Relaxed surfaces of NbTe4 (P4/mcc)

Miller indices refer to the conventional cell with roughly a = 6.6 Å, c = 6.9 Å. A slab's termination, or an adsorbate's site, needn't be the most stable one. Unless it was free, the lattice is the bulk crystal's, which may come from another functional.

A (100) slab with OH added as an adsorbate (1 H, 4 Nb, 1 O and 16 Te atoms), relaxed in RPBE with the first 12 atoms held:
22
Lattice="6.7034 0 0 0 7.0352 0 0 0 25.7761" pbc="T T F"
Te 0.624 0 6.2
Te 6.08 3.518 6.2
Te 4.607 0 7.317
Te 2.096 3.518 7.317
Nb 0 1.759 8.404
Nb 0 5.276 8.404
Te 2.17 0 9.287
Te 4.533 3.518 9.287
Te 5.716 0 10.541
Te 0.987 3.518 10.541
Te 0.987 0 12.735
Te 5.716 3.518 12.735
Te 4.495 0.006 13.996
Te 2.115 3.519 14.013
Nb 6.666 1.73 14.9
Nb 6.661 5.308 14.883
Te 4.555 3.523 15.839
Te 2.059 7.026 15.976
Te 0.93 3.506 16.968
Te 6.062 7.026 17.144
O 6.324 3.377 18.565
H 6.573 4.092 19.18

A (100) slab with OH added as an adsorbate (1 H, 4 Nb, 1 O and 16 Te atoms), relaxed in RPBE with the first 12 atoms held:
22
Lattice="6.7034 0 0 0 7.0352 0 0 0 25.7761" pbc="T T F"
Te 0.624 0 6.2
Te 6.08 3.518 6.2
Te 4.607 0 7.317
Te 2.096 3.518 7.317
Nb 0 1.759 8.404
Nb 0 5.276 8.404
Te 2.17 0 9.287
Te 4.533 3.518 9.287
Te 5.716 0 10.541
Te 0.987 3.518 10.541
Te 0.987 0 12.735
Te 5.716 3.518 12.735
Te 4.62 0 14.024
Te 2.221 3.517 13.996
Nb 0.051 1.798 14.896
Nb 0.051 5.236 14.896
Te 2.161 -0.001 15.828
Te 4.657 3.517 15.989
Te 5.796 7.033 16.996
Te 0.647 3.516 17.15
H 1.132 7.019 18.526
O 0.178 7.028 18.729

A (100) slab with O added as an adsorbate (4 Nb, 1 O and 16 Te atoms), relaxed in RPBE with the first 12 atoms held:
21
Lattice="6.7034 0 0 0 7.0352 0 0 0 25.7761" pbc="T T F"
Te 0.624 0 6.2
Te 6.08 3.518 6.2
Te 4.607 0 7.317
Te 2.096 3.518 7.317
Nb 0 1.759 8.404
Nb 0 5.276 8.404
Te 2.17 0 9.287
Te 4.533 3.518 9.287
Te 5.716 0 10.541
Te 0.987 3.518 10.541
Te 0.987 0 12.735
Te 5.716 3.518 12.735
Te 4.499 0.062 13.832
Te 1.859 3.49 14.155
Nb 6.556 5.425 14.949
Nb 6.605 1.573 14.986
Te 2.181 7.011 15.743
Te 4.437 3.543 15.793
O 6.366 1.416 16.979
Te 5.479 6.665 17.297
Te 0.678 4.791 17.744

A (100) slab with O added as an adsorbate (4 Nb, 1 O and 16 Te atoms), relaxed in RPBE with the first 12 atoms held:
21
Lattice="6.7034 0 0 0 7.0352 0 0 0 25.7761" pbc="T T F"
Te 0.624 0 6.2
Te 6.08 3.518 6.2
Te 4.607 0 7.317
Te 2.096 3.518 7.317
Nb 0 1.759 8.404
Nb 0 5.276 8.404
Te 2.17 0 9.287
Te 4.533 3.518 9.287
Te 5.716 0 10.541
Te 0.987 3.518 10.541
Te 0.987 0 12.735
Te 5.716 3.518 12.735
Te 2.129 3.518 14.011
Te 4.467 7.034 13.979
Nb 6.644 1.746 14.87
Nb 6.643 5.287 14.871
Te 4.558 3.515 15.961
Te 1.982 7.033 16.142
Te 5.727 7.033 16.969
Te 0.536 3.514 17.095
O 0.811 7.031 17.918

A (100) slab (4 Nb and 16 Te atoms), relaxed in RPBE with the first 12 atoms held:
20
Lattice="6.7034 0 0 0 7.0352 0 0 0 25.7761" pbc="T T F"
Te 0.624 0 6.2
Te 6.08 3.518 6.2
Te 4.607 0 7.317
Te 2.096 3.518 7.317
Nb 0 1.759 8.404
Nb 0 5.276 8.404
Te 2.17 0 9.287
Te 4.533 3.518 9.287
Te 5.716 0 10.541
Te 0.987 3.518 10.541
Te 0.987 0 12.735
Te 5.716 3.518 12.735
Te 4.519 0.011 13.837
Te 2.021 3.518 14.214
Nb 6.669 1.645 14.837
Nb 6.615 5.363 14.947
Te 2.168 0.046 15.752
Te 4.691 3.5 16.002
Te 5.768 0.209 17.169
Te 0.538 4.928 17.76

A (100) slab with CO added as an adsorbate (1 C, 4 Nb, 1 O and 16 Te atoms), relaxed in RPBE with the first 12 atoms held:
22
Lattice="6.7034 0 0 0 7.0352 0 0 0 25.7761" pbc="T T F"
Te 0.624 0 6.2
Te 6.08 3.518 6.2
Te 4.607 0 7.317
Te 2.096 3.518 7.317
Nb 0 1.759 8.404
Nb 0 5.276 8.404
Te 2.17 0 9.287
Te 4.533 3.518 9.287
Te 5.716 0 10.541
Te 0.987 3.518 10.541
Te 0.987 0 12.735
Te 5.716 3.518 12.735
Te 4.533 0 13.985
Te 2.17 3.517 13.985
Nb 0 1.759 14.871
Nb 0.001 5.276 14.871
Te 2.096 0 15.957
Te 4.609 3.518 15.96
Te 6.081 0 17.075
Te 0.621 3.518 17.077
O 5.756 2.174 21.432
C 6.301 1.302 21.925

A (100) slab with CO added as an adsorbate (1 C, 4 Nb, 1 O and 16 Te atoms), relaxed in RPBE with the first 12 atoms held:
22
Lattice="6.7034 0 0 0 7.0352 0 0 0 25.7761" pbc="T T F"
Te 0.624 0 6.2
Te 6.08 3.518 6.2
Te 4.607 0 7.317
Te 2.096 3.518 7.317
Nb 0 1.759 8.404
Nb 0 5.276 8.404
Te 2.17 0 9.287
Te 4.533 3.518 9.287
Te 5.716 0 10.541
Te 0.987 3.518 10.541
Te 0.987 0 12.735
Te 5.716 3.518 12.735
Te 4.366 0.03 13.699
Te 1.799 3.534 14.261
Nb 6.519 1.546 14.915
Nb 6.448 5.519 14.918
Te 2.063 6.956 15.707
Te 4.569 3.521 15.886
C 0.574 2.124 16.807
Te 5.234 0.053 17.039
O 1.034 2.385 17.847
Te 0.442 5.346 17.864
